Relaxed surfaces of Mn5Fe5Si6 (Amm2)

Miller indices refer to the conventional cell with roughly a = 4.7 Å, b = 11.7 Å, c = 6.9 Å. A slab's termination, or an adsorbate's site, needn't be the most stable one. Unless it was free, the lattice is the bulk crystal's, which may come from another functional.

A (122) slab (25 Fe, 25 Mn and 30 Si atoms, net moment 134.1 μB), relaxed in r2SCAN with the first 30 atoms held:
80
Lattice="6.8467 0 0 3.3205 11.1292 0 0 0 26.627" pbc="T T F"
Fe 4.346 7.041 11.214
Fe 8.584 8.297 11.429
Si 4.942 11.081 11.426
Mn 9.293 11.081 11.427
Mn 5.159 2.685 11.504
Fe 7.751 3.977 11.663
Si 5.718 5.204 11.916
Si 6.416 7.814 12.187
Fe 4.346 9.022 12.478
Mn 6.929 10.332 12.601
Mn 2.774 1.929 12.688
Si 7.102 1.908 12.722
Mn 3.514 4.697 12.71
Fe 7.751 5.951 12.922
Si 2.948 7.192 13.161
Si 9.122 9.783 13.46
Fe 4.346 10.995 13.737
Fe 5.264 1.122 13.953
Si 1.621 3.906 13.95
Mn 5.973 3.906 13.951
Mn 5.159 6.639 14.028
Fe 7.751 7.931 14.186
Si 5.718 9.158 14.44
Si 3.095 0.638 14.711
Fe 1.026 1.846 15.001
Mn 3.609 3.157 15.124
Mn 2.774 5.883 15.212
Si 7.102 5.862 15.245
Mn 3.514 8.651 15.234
Fe 7.751 9.905 15.446
Si 9.765 11.073 7.147
Fe 4.373 0.98 7.472
Mn 6.836 2.43 7.628
Si 3.587 5.136 7.625
Mn 6.093 5.144 7.682
Mn 6.872 8.013 7.738
Fe 4.095 9.154 7.897
Si 6.187 10.418 7.995
Si 2.27 1.954 8.121
Fe 4.345 3.084 8.67
Si 4.888 7.091 8.753
Fe 1.688 4.402 8.887
Mn 2.442 7.125 8.875
Mn 8.48 9.874 8.972
Fe 0.905 0.018 9.155
Si 5.689 1.226 9.413
Si 6.387 3.86 9.676
Fe 4.336 5.075 9.982
Mn 3.426 0.793 10.084
Mn 6.897 6.398 10.067
Si 3.557 9.072 10.194
Mn 6.078 9.11 10.165
Fe 0.914 2.001 10.386
Si 2.947 3.245 10.61
Si 2.257 5.836 10.925
Si 6.49 0.009 15.708
Si 5.797 2.634 16.026
Fe 7.844 3.807 16.287
Mn 5.989 7.809 16.457
Si 8.484 7.867 16.483
Mn 5.19 10.574 16.545
Fe 5.337 5.053 16.611
Fe 4.442 0.779 16.673
Si 2.389 1.971 16.988
Si 3.078 4.592 17.22
Fe 7.845 5.797 17.52
Mn 3.606 7.059 17.638
Mn 6.991 1.454 17.843
Mn 9.66 9.801 17.77
Si 7.203 9.852 17.85
Fe 4.447 2.747 17.992
Si 6.506 3.93 18.545
Fe 5.188 8.93 18.58
Si 5.874 6.583 18.654
Fe 7.931 7.806 18.773
Mn 2.607 0.606 18.948
Si 5.054 0.602 19.054
Mn 1.97 3.421 19.054
Fe 4.4 4.882 19.139
Si 2.337 5.923 19.494

A (102) slab (20 Fe, 20 Mn and 24 Si atoms, net moment 107.1 μB), relaxed in r2SCAN with the first 25 atoms held:
64
Lattice="8.2993 0 0 -0.0883 8.2989 0 0 0 25.1951" pbc="T T F"
Si 4.533 1.276 10.546
Si 1.228 4.547 10.546
Fe 3.017 3.049 10.807
Mn 6.611 0.262 11.545
Mn 2.276 0.35 11.454
Mn 0.326 2.28 11.454
Fe 5.833 3.056 11.514
Fe 2.994 5.865 11.514
Mn 0.191 6.614 11.545
Mn 5.808 5.87 12.225
Si 7.626 4.328 12.471
Si 4.247 7.672 12.471
Si 4.015 4.058 12.724
Fe 4.505 1.714 12.913
Fe 1.666 4.523 12.913
Si 2.135 2.158 13.055
Si 6.876 1.867 13.338
Si 1.794 6.896 13.338
Fe 0.366 0.37 13.599
Mn 7.836 5.97 14.246
Mn 5.886 7.899 14.246
Fe 3.182 0.376 14.306
Fe 0.343 3.186 14.306
Mn 5.84 3.934 14.337
Mn 3.872 5.881 14.337
Si 1.081 1.093 7.217
Fe 7.182 1.659 7.365
Fe 1.582 7.199 7.365
Si 7.434 7.513 7.384
Si 7.12 3.995 7.707
Si 3.919 7.163 7.707
Fe 5.605 5.665 8.281
Mn 4.936 2.98 8.572
Mn 2.927 4.967 8.572
Fe 5.748 0.256 8.668
Mn 2.947 0.893 8.749
Mn 0.861 2.957 8.749
Fe 0.195 5.75 8.668
Mn 0.247 0.25 9.483
Si 6.965 2.053 9.694
Si 1.979 6.987 9.694
Si 6.722 6.794 9.916
Fe 7.152 4.422 10.13
Fe 4.346 7.199 10.13
Si 4.722 4.772 10.275
Mn 3.164 3.198 15.069
Si 4.97 1.629 15.273
Si 1.576 4.988 15.273
Si 1.375 1.389 15.534
Fe 7.31 1.808 15.685
Fe 1.73 7.328 15.685
Si 7.645 7.727 15.917
Fe 5.906 5.969 16.003
Si 7.413 4.17 16.28
Si 4.091 7.457 16.28
Mn 5.203 3.255 17.016
Mn 3.2 5.238 17.016
Fe 5.981 0.466 17.072
Fe 0.402 5.986 17.072
Mn 3.224 1.235 17.151
Mn 1.2 3.237 17.151
Mn 0.53 0.535 17.785
Si 7.22 2.359 18.088
Si 2.282 7.245 18.088
